Relaxed surfaces of CsMg5H11 (P21)

Miller indices refer to the conventional cell with roughly a = 4.5 Å, b = 4.5 Å, c = 21.0 Å, beta = 92.7°. A slab's termination, or an adsorbate's site, needn't be the most stable one. Unless it was free, the lattice is the bulk crystal's, which may come from another functional.

A (001) slab (2 Cs, 22 H and 10 Mg atoms), relaxed in r2SCAN+rVV10:
34
Lattice="4.4687 0 0 0 4.4674 0 0 0 34.3453" pbc="T T F"
Cs 0.664 1.775 8.159
H 2.866 4.04 8.535
H 3.663 1.399 10.431
H 1.039 3.245 10.431
Mg 2.647 4.259 10.492
H 1.604 0.835 11.876
Mg 0.249 2.189 11.888
H 3.362 3.544 12.026
Mg 2.428 0.011 13.446
H 3.82 1.344 13.412
H 1.094 3.088 13.412
H 1.565 0.875 14.935
Mg 0.201 2.237 14.911
H 3.31 3.595 14.93
H 3.801 1.361 16.417
H 1.075 3.107 16.417
Mg 2.44 4.466 16.433
H 1.568 0.873 17.928
Mg 0.204 2.232 17.912
H 3.312 3.594 17.928
Mg 2.443 0.003 19.434
H 3.803 1.361 19.415
H 1.079 3.109 19.411
H 1.55 0.854 20.933
Mg 0.216 2.245 20.899
H 3.292 3.577 20.933
H 3.751 1.31 22.319
H 1.04 3.069 22.469
Mg 2.395 4.423 22.457
H 1.605 1.011 23.915
Mg 4.465 2.025 23.853
H 3.45 3.633 23.915
H 4.247 1.806 25.811
Cs 1.98 4.008 26.186

A (110) slab (8 Cs, 88 H and 40 Mg atoms), relaxed in r2SCAN+rVV10 with the first 58 atoms held:
136
Lattice="6.3188 0 0 0.6453 20.8573 0 0 0 28.7183" pbc="T T F"
Cs 3.945 8.732 12.412
H 0.796 8.372 12.465
Cs 0.701 11.61 12.585
H 3.925 11.968 12.607
Mg 4.274 13.918 12.664
Mg 1.37 15.308 12.707
H 5.776 15.293 12.706
H 3.285 15.459 12.711
Mg 0.792 6.411 12.754
Mg 4.615 16.867 12.755
Mg 1.444 18.328 12.8
H 3.365 18.349 12.801
H 5.836 18.353 12.8
Mg 4.596 19.85 12.847
Mg 0.791 0.47 12.892
H 2.717 0.486 12.895
H 5.185 0.486 12.895
Mg 3.951 1.991 12.946
Mg 0.792 3.452 13.004
H 2.718 3.489 12.96
H 5.184 3.489 12.96
Mg 3.951 5.014 12.967
H 2.637 6.46 13.219
H 5.265 6.463 13.219
H 1.578 13.812 13.975
H 1.41 16.793 13.986
H 1.438 19.795 14.08
H 0.791 1.928 14.178
H 0.791 4.99 14.213
H 4.737 13.798 14.506
H 4.57 16.772 14.679
H 4.597 19.774 14.771
H 3.951 1.911 14.866
H 3.95 4.804 14.875
H 3.954 8.274 15.623
Cs 0.784 8.635 15.57
Cs 3.859 11.513 15.743
H 0.765 11.87 15.765
Mg 1.113 13.821 15.821
Mg 3.95 6.314 15.911
H 2.615 15.195 15.864
Mg 4.529 15.21 15.864
H 6.443 15.361 15.869
Mg 1.455 16.769 15.913
Mg 3.95 0.372 16.05
Mg 4.602 18.231 15.958
H 2.675 18.256 15.958
H 6.523 18.251 15.958
Mg 1.435 19.752 16.005
H 2.025 0.388 16.052
H 5.875 0.389 16.053
Mg 0.791 1.893 16.104
H 2.024 3.392 16.117
H 5.876 3.392 16.118
Mg 0.791 4.916 16.125
Mg 3.95 3.355 16.162
H 2.105 6.365 16.377
H 5.795 6.363 16.377
H 4.685 17.195 8.121
H 4.668 20.036 8.349
H 3.994 2.067 8.408
H 4.093 4.991 8.363
H 5.126 14.057 8.448
Cs 0.675 8.792 9.018
H 2.635 15.484 9.122
Mg 4.513 15.721 9.148
Cs 3.518 11.957 9.316
H 3.854 8.325 9.378
H 2.658 18.475 9.445
Mg 4.646 18.546 9.434
Mg 3.969 0.589 9.54
H 1.975 6.35 9.458
Mg 3.896 6.385 9.522
H 0.498 12.02 9.521
H 1.99 0.574 9.561
H 5.937 0.573 9.63
H 1.961 3.534 9.558
Mg 3.938 3.495 9.564
H 6.439 15.715 9.609
H 6.603 18.451 9.563
H 5.897 3.521 9.696
Mg 1.53 16.917 9.705
Mg 6.513 13.869 9.841
Mg 1.457 19.925 9.784
Mg 0.8 2.044 9.877
Mg 0.725 5.03 9.862
H 5.789 6.464 9.918
H 4.475 16.952 10.725
H 4.936 13.762 10.907
H 4.592 19.93 10.885
H 3.923 2.045 10.954
H 3.846 5.068 10.974
H 1.499 13.978 11.246
H 1.475 16.886 11.547
H 1.462 19.876 11.623
H 0.807 2.006 11.711
H 0.846 4.903 11.696
H 4.638 16.722 17.104
H 4.661 13.812 17.2
H 4.617 19.704 17.212
H 3.955 1.817 17.309
H 3.947 4.83 17.31
H 1.803 13.523 17.54
H 1.312 16.751 17.921
H 1.434 19.733 17.947
H 0.784 1.827 18.045
H 0.771 4.702 18.063
Mg 3.374 13.628 18.626
H 3.723 11.794 18.838
H 0.741 8.153 18.863
H 3.278 15.463 18.934
Cs 3.868 8.553 18.976
Mg 4.683 16.674 18.955
Cs 0.421 11.601 19.146
Mg 4.611 19.694 19.064
Mg 3.95 1.832 19.159
Mg 3.921 4.846 19.164
H 3.442 18.196 19.176
H 2.774 0.321 19.309
H 5.142 0.318 19.35
Mg 0.749 6.18 19.275
H 5.814 18.211 19.293
Mg 1.481 18.291 19.32
Mg 0.801 0.359 19.397
H 2.751 3.29 19.395
H 5.125 3.293 19.409
H 2.645 6.181 19.428
H 5.177 6.189 19.444
H 5.791 15.21 19.44
Mg 1.353 15.438 19.436
Mg 0.779 3.301 19.513
H 1.98 13.747 20.019
H 1.535 16.856 20.534
H 1.498 19.717 20.482
H 0.799 1.784 20.581
H 0.766 4.826 20.602

A (11-1) slab (8 Cs, 88 H and 40 Mg atoms), relaxed in r2SCAN+rVV10 with the first 57 atoms held:
136
Lattice="6.3188 0 0 -2.515 20.9984 0 0 0 29.8186" pbc="T T F"
Mg 0.793 5.9 12.545
H 1.411 17.781 12.469
H -0.522 7.368 12.577
H 2.107 7.37 12.577
H 1.579 14.815 12.745
H -0.441 4.392 12.767
H 2.026 4.392 12.767
Mg 3.952 4.362 12.817
Mg 0.793 2.908 12.979
H 2.027 1.413 13.155
Mg 3.952 1.396 13.154
H 5.877 1.413 13.155
Mg -1.723 20.928 13.332
H -0.483 19.441 13.511
Mg 1.444 19.416 13.514
H 3.365 19.436 13.512
Mg -1.703 17.964 13.69
H 3.951 6.064 13.78
H -0.543 16.401 13.878
Mg 1.37 16.416 13.876
H 3.285 16.566 13.858
Mg 4.274 15.036 14.043
H 3.951 3.031 14.206
Cs 0.701 12.742 14.313
H 3.925 13.099 14.28
H 0.792 5.979 14.463
H 3.953 0.06 14.559
Cs 3.945 9.871 14.574
H 0.796 9.523 14.681
H 0.792 3.118 14.889
H 1.41 18.076 14.918
H 0.794 0.143 15.245
Mg 0.792 7.628 15.261
H 1.578 15.127 15.355
H -1.749 18.159 15.606
Mg 3.951 6.278 15.682
H 2.637 7.746 15.714
H 5.265 7.749 15.713
H 2.718 4.77 15.904
H 5.184 4.77 15.904
H -1.582 15.194 15.882
Mg 0.792 4.74 15.953
Mg 3.951 3.287 16.116
Mg 0.791 1.774 16.291
H 2.717 1.791 16.291
H 5.185 1.791 16.291
Mg 3.95 0.307 16.468
H 0.204 19.815 16.649
H 2.675 19.819 16.648
Mg -1.717 19.794 16.651
Mg 1.455 18.342 16.826
H 0.791 6.442 16.917
Mg -1.79 16.794 17.013
H 2.615 16.779 17.014
H 0.124 16.944 16.995
Mg 1.113 15.414 17.179
H 0.791 3.409 17.343
H 0.918 5.121 8.006
Cs 3.957 8.962 8.127
H 0.845 2.257 8.491
H 0.765 8.551 8.576
H 5.197 6.64 8.905
Mg 0.796 6.685 8.942
H -1.649 20.398 8.861
H -1.643 17.538 9.077
H 2.693 6.775 9.209
Mg 0.809 3.848 9.415
H 5.155 3.884 9.446
H 2.77 3.895 9.537
Mg 3.942 5.415 9.498
Mg 0.823 0.975 9.83
H 2.793 0.976 9.914
H 5.165 0.967 9.861
Mg 3.977 2.469 9.945
H -1.155 14.504 9.879
H 2.676 19.032 10.19
Mg -1.658 19.088 10.156
Mg -1.78 16.243 10.335
H 0.302 19.019 10.267
Mg 1.468 20.516 10.295
H 2.652 15.997 10.359
H 0.742 5.622 10.585
Mg 1.557 17.535 10.66
H 0.152 16.331 10.758
H 0.786 2.633 11.012
Cs 3.571 12.594 11.133
H 0.575 12.714 11.225
H 3.998 5.621 11.335
Mg 0.273 14.564 11.292
H 3.95 9.092 11.443
Cs 0.767 9.567 11.427
H -1.711 20.684 11.384
H -1.826 17.723 11.677
H 3.97 2.729 11.764
H 1.462 20.761 12.119
Mg 3.946 7.264 12.209
H -1.333 14.629 12.335
H 0.67 13.499 17.371
Cs 3.856 13.031 17.525
H 3.957 6.363 17.641
H 0.812 0.448 17.669
Cs 0.798 10.203 17.812
H 3.966 9.833 17.867
H 3.952 3.522 18.048
H -1.686 18.482 18.011
H 3.946 0.594 18.391
Mg 3.961 7.987 18.639
H -1.698 15.622 18.553
Mg 0.801 6.67 18.756
H -0.465 8.042 18.845
H 2.067 8.042 18.84
H 1.298 18.651 18.812
H 1.712 15.435 18.947
Mg 0.803 3.685 19.167
H -0.384 5.168 19.192
H 1.989 5.168 19.197
Mg 3.962 5.179 19.286
Mg 0.806 0.71 19.502
H 5.939 2.219 19.53
H 1.989 2.221 19.567
Mg 3.966 2.262 19.604
Mg -1.658 18.71 19.848
H 3.431 20.256 19.833
Mg 3.307 15.655 19.967
H 3.251 17.519 20.004
H -0.515 20.285 19.952
Mg 1.472 20.368 19.963
H 3.96 6.842 20.146
H 3.63 13.9 20.462
Mg 1.33 17.582 20.505
H 3.971 3.845 20.569
H -0.548 17.357 20.559
H 4.009 0.952 20.903
Cs 0.287 13.861 20.867
H 1.94 16.02 21.355
H 1.527 19.145 21.383

A (110) slab (8 Cs, 88 H and 40 Mg atoms), relaxed in r2SCAN+rVV10 with the first 58 atoms held:
136
Lattice="6.3188 0 0 0.6453 20.8573 0 0 0 29.5423" pbc="T T F"
Cs 3.945 8.732 12.943
H 0.796 8.372 12.996
Cs 0.701 11.61 13.116
H 3.925 11.968 13.138
Mg 4.274 13.918 13.194
Mg 1.37 15.308 13.237
H 5.776 15.293 13.237
H 3.285 15.459 13.242
Mg 0.792 6.411 13.284
Mg 4.615 16.867 13.286
Mg 1.444 18.328 13.331
H 3.365 18.349 13.331
H 5.836 18.353 13.331
Mg 0.791 0.47 13.423
H 2.717 0.486 13.426
H 5.185 0.486 13.425
Mg 4.596 19.85 13.377
Mg 3.951 1.991 13.477
Mg 0.792 3.452 13.535
H 2.718 3.489 13.491
H 5.184 3.489 13.49
Mg 3.951 5.014 13.498
H 2.637 6.46 13.75
H 5.265 6.463 13.75
H 1.578 13.812 14.506
H 1.41 16.793 14.517
H 1.438 19.795 14.611
H 0.791 1.928 14.708
H 0.791 4.99 14.743
H 4.737 13.798 15.037
H 4.57 16.772 15.21
H 4.597 19.774 15.301
H 3.951 1.911 15.397
H 3.95 4.804 15.406
Cs 0.784 8.635 16.101
H 3.954 8.274 16.154
Cs 3.859 11.513 16.274
H 0.765 11.87 16.296
Mg 3.95 6.314 16.442
Mg 1.113 13.821 16.352
H 2.615 15.195 16.394
Mg 4.529 15.21 16.395
H 6.443 15.361 16.4
Mg 1.455 16.769 16.443
Mg 4.602 18.231 16.489
H 2.675 18.256 16.489
H 6.523 18.251 16.489
Mg 1.435 19.752 16.535
H 2.025 0.388 16.583
Mg 3.95 0.372 16.581
H 5.875 0.389 16.583
Mg 0.791 1.893 16.635
H 2.024 3.392 16.648
H 5.876 3.392 16.649
Mg 3.95 3.355 16.693
Mg 0.791 4.916 16.655
H 2.105 6.365 16.908
H 5.795 6.363 16.908
H 4.49 16.842 8.836
H 3.882 1.976 8.932
H 3.788 4.917 8.895
H 4.447 19.892 8.872
H 3.339 13.923 9.061
Cs 0.943 8.702 9.477
H 6.51 15.248 9.712
H 5.938 6.28 9.916
H 4.061 8.248 9.91
Cs 4.4 11.566 9.869
H 1.171 12.113 9.89
H 6.461 18.458 9.92
Mg 4.016 6.312 10.049
Mg 4.395 15.409 10.031
Mg 4.473 18.377 9.954
Mg 3.906 0.479 10.052
H 5.886 0.52 10.059
Mg 3.953 3.411 10.086
H 5.93 3.481 10.073
Mg 1.686 14.006 10.059
H 2.52 18.39 10.11
H 1.942 0.526 10.152
H 1.997 3.466 10.231
H 2.533 15.738 10.301
Mg 1.172 16.933 10.281
Mg 1.391 19.889 10.309
Mg 0.762 1.994 10.403
Mg 0.859 4.977 10.386
H 2.118 6.411 10.445
H 4.641 13.952 11.322
H 4.736 16.901 11.323
H 4.578 19.861 11.4
H 3.976 1.994 11.478
H 4.071 5.033 11.508
H 1.624 13.937 11.916
H 1.249 16.903 12.103
H 1.394 19.875 12.147
H 0.768 1.998 12.238
H 0.727 4.901 12.225
H 4.779 13.767 17.597
H 4.4 16.739 17.607
H 4.559 19.7 17.749
H 3.94 1.81 17.842
H 3.955 4.827 17.855
H 1.48 13.738 18.223
H 1.587 16.704 18.383
H 1.424 19.662 18.488
H 0.8 1.773 18.579
H 0.822 4.659 18.595
H 5.712 15.487 19.272
H 0.861 8.059 19.411
Mg 4.357 16.684 19.44
Cs 4.092 8.456 19.482
H 4.35 11.879 19.526
Mg 4.869 13.746 19.464
Mg 1.246 15.142 19.594
Mg 4.565 19.65 19.597
Mg 3.944 1.775 19.693
Mg 3.993 4.784 19.718
H 5.693 18.13 19.682
H 5.114 0.267 19.838
Mg 0.856 6.099 19.841
Cs 1.274 11.268 19.76
Mg 1.33 18.117 19.847
Mg 0.764 0.242 19.932
H 2.743 0.256 19.906
H 5.153 3.228 19.928
H 3.374 14.978 19.892
H 3.317 18.181 19.877
Mg 0.805 3.209 20.043
H 2.778 3.233 19.954
H 2.747 6.129 20.029
H 5.278 6.107 20.007
H 6.501 13.651 20.492
H 1.327 16.513 20.857
H 1.308 19.568 21.006
H 0.768 1.683 21.108
H 0.831 4.726 21.142

A (100) slab (6 Cs, 66 H and 30 Mg atoms), relaxed in r2SCAN+rVV10:
102
Lattice="4.4674 0 0 0 20.8673 0 0 0 29.6714" pbc="T T F"
H 0.612 6.356 8.15
H 0.512 15.409 8.05
H 0.711 0.51 8.242
Cs 2.857 8.137 8.211
H 0.735 18.43 8.165
H 0.697 3.441 8.288
Mg 0.151 16.956 9.132
H 3.956 12.335 9.195
Mg 0.148 19.885 9.202
Mg 0.129 1.961 9.271
Mg 0.093 4.925 9.263
Mg 4.443 14.102 9.272
H 3.541 15.561 10.017
H 3.543 18.394 9.977
H 3.528 0.455 10.051
H 3.497 3.39 10.084
H 3.405 6.207 10.107
H 1.44 14.022 10.35
H 1.381 16.862 10.545
H 1.365 19.823 10.627
H 1.345 1.912 10.701
H 1.267 4.836 10.72
H 2.017 8.245 11.314
Cs 1.908 11.504 11.299
Mg 2.282 15.315 11.432
Mg 2.297 18.314 11.434
Mg 2.287 0.421 11.504
Mg 2.136 6.312 11.486
Mg 2.281 3.385 11.553
H 3.283 13.824 12.14
H 3.153 16.82 12.283
H 3.168 19.786 12.324
H 3.165 1.894 12.384
H 3.151 4.921 12.39
H 0.907 15.281 12.765
H 0.934 18.294 12.808
H 0.932 0.402 12.876
H 0.922 3.401 12.928
H 1.027 6.345 13.008
Cs 4.169 8.686 13.571
Mg 0.057 16.787 13.643
Mg 4.382 13.825 13.682
Mg 0.05 19.764 13.707
Mg 0.051 1.89 13.763
Mg 0.016 4.911 13.807
H 4.228 11.862 13.791
H 3.582 15.314 14.477
H 3.628 18.252 14.534
H 3.628 0.369 14.59
H 3.611 3.361 14.633
H 3.63 6.301 14.826
H 1.397 13.785 14.845
H 1.377 16.725 15.038
H 1.394 1.834 15.137
H 1.394 19.717 15.081
H 1.348 4.771 15.195
H 1.994 8.224 15.88
Mg 2.25 15.175 15.864
Mg 2.285 18.196 15.908
Mg 2.283 0.322 15.965
Mg 2.291 3.299 16.029
Mg 2.148 6.261 15.99
Cs 1.936 11.4 16.101
H 3.261 13.741 16.664
H 3.156 16.685 16.743
H 3.166 19.684 16.795
H 3.167 1.792 16.863
H 3.141 4.804 16.907
H 0.935 0.3 17.347
H 0.918 15.165 17.282
H 0.931 18.192 17.287
H 0.919 3.266 17.388
H 1.05 6.261 17.531
Mg 0.048 16.7 18.118
Mg 0.063 1.772 18.237
Mg 0.048 4.771 18.239
Mg 4.37 13.774 18.186
Mg 0.054 19.665 18.167
Cs 4.141 8.582 18.373
H 4.251 11.841 18.357
H 3.599 0.263 19.044
H 3.501 15.25 18.952
H 3.578 18.174 18.971
H 3.615 3.224 19.126
H 3.674 6.064 19.321
H 1.171 13.879 19.565
H 1.263 16.695 19.587
H 1.294 19.631 19.62
H 1.309 1.692 19.694
H 1.307 4.525 19.654
Mg 2.21 5.983 20.4
Mg 2.327 15.161 20.408
Mg 2.363 18.125 20.4
Mg 2.382 0.201 20.469
Mg 2.385 3.13 20.539
H 1.722 7.75 20.476
H 2.931 16.645 21.383
H 2.945 19.576 21.429
H 2.968 1.656 21.507
Cs 0.623 11.948 21.46
H 2.845 13.73 21.522
H 2.746 4.676 21.621

A (11-1) slab (8 Cs, 88 H and 40 Mg atoms), relaxed in r2SCAN+rVV10 with the first 63 atoms held:
136
Lattice="6.3188 0 0 -2.515 20.9984 0 0 0 30.3455" pbc="T T F"
Mg 0.793 5.9 12.545
H 1.411 17.781 12.469
H -0.522 7.368 12.577
H 2.107 7.37 12.577
H 1.579 14.815 12.745
H -0.441 4.392 12.767
H 2.026 4.392 12.767
Mg 3.952 4.362 12.817
Mg 0.793 2.908 12.979
H 2.027 1.413 13.155
Mg 3.952 1.396 13.154
H 5.877 1.413 13.155
Mg -1.723 20.928 13.332
H -0.483 19.441 13.511
Mg 1.444 19.416 13.514
H 3.365 19.436 13.512
Mg -1.703 17.964 13.69
H 3.951 6.064 13.78
H -0.543 16.401 13.878
Mg 1.37 16.416 13.876
H 3.285 16.566 13.858
Mg 4.274 15.036 14.043
H 3.951 3.031 14.206
Cs 0.701 12.742 14.313
H 3.925 13.099 14.28
H 0.792 5.979 14.463
H 3.953 0.06 14.559
Cs 3.945 9.871 14.574
H 0.796 9.523 14.681
H 0.792 3.118 14.889
H 1.41 18.076 14.918
H 0.794 0.143 15.245
Mg 0.792 7.628 15.261
H 1.578 15.127 15.355
H -1.749 18.159 15.606
Mg 3.951 6.278 15.682
H 2.637 7.746 15.714
H 5.265 7.749 15.713
H 2.718 4.77 15.904
H 5.184 4.77 15.904
H -1.582 15.194 15.882
Mg 0.792 4.74 15.953
Mg 3.951 3.287 16.116
Mg 0.791 1.774 16.291
H 2.717 1.791 16.291
H 5.185 1.791 16.291
Mg 3.95 0.307 16.468
H 0.204 19.815 16.649
H 2.675 19.819 16.648
Mg -1.717 19.794 16.651
Mg 1.455 18.342 16.826
H 0.791 6.442 16.917
Mg -1.79 16.794 17.013
H 2.615 16.779 17.014
H 0.124 16.944 16.995
Mg 1.113 15.414 17.179
H 0.791 3.409 17.343
Cs 3.859 13.12 17.449
H 0.765 13.477 17.417
H 3.95 6.357 17.6
H 0.793 0.439 17.696
Cs 0.784 10.249 17.711
H 3.954 9.901 17.818
H 0.909 5.059 8.012
Cs 3.875 8.895 8.052
H 0.777 2.186 8.497
H 0.662 8.49 8.544
H 5.112 6.548 8.796
Mg 0.714 6.627 8.925
H -1.829 20.281 8.87
H 2.612 6.769 9.259
H -1.794 17.267 9.28
Mg 0.743 3.782 9.419
H 5.09 3.844 9.434
Mg 3.86 5.379 9.488
H 2.703 3.857 9.55
Mg 0.748 0.885 9.827
H 2.721 0.929 9.871
H 5.097 0.941 9.883
Mg 3.91 2.435 9.947
H 3.37 14.385 9.938
Mg -1.84 18.947 10.164
H 0.142 19.024 10.159
H 2.522 18.983 10.262
Mg 1.392 20.494 10.294
H 0.185 15.822 10.391
H 0.668 5.604 10.584
Mg -1.911 16.023 10.671
Mg 1.185 17.563 10.677
H 2.538 16.372 10.82
Mg 1.687 14.641 10.894
H 0.754 2.594 11.014
H 1.155 12.768 10.986
Cs 4.381 12.235 11.215
H 3.994 5.609 11.324
H 3.977 9.039 11.407
Cs 0.893 9.51 11.358
H -1.758 20.628 11.38
H -1.598 17.694 11.741
H 3.944 2.723 11.761
H 1.408 20.759 12.114
Mg 3.957 7.249 12.202
H -1.689 14.805 12.189
H -1.899 18.495 17.988
H 3.948 3.497 18.053
H 3.938 0.543 18.411
H -1.516 15.575 18.419
Mg 3.946 7.991 18.595
Mg 0.785 6.685 18.748
H 1.601 18.597 18.75
H -0.481 8.069 18.812
H 2.053 8.073 18.806
H 1.496 15.627 19.037
Mg 0.771 3.678 19.169
H -0.407 5.17 19.196
H 1.963 5.169 19.187
Mg 3.937 5.15 19.271
Mg 0.77 0.698 19.522
H 1.951 2.208 19.553
Mg 3.922 2.189 19.625
H 5.901 2.2 19.589
H -0.556 17.537 19.841
Mg -1.929 18.732 19.807
H -0.608 20.212 19.853
Mg 1.35 20.217 19.988
H 3.336 20.283 19.994
H 3.939 6.834 20.103
Mg 1.311 17.238 20.194
Mg -1.359 15.837 20.27
H 3.416 17.122 20.493
H 3.925 3.805 20.561
H 4.432 14.068 20.653
H 3.849 0.836 20.916
Cs 1.452 13.459 20.985
H 1.379 18.795 21.23
H 0.301 15.908 21.307
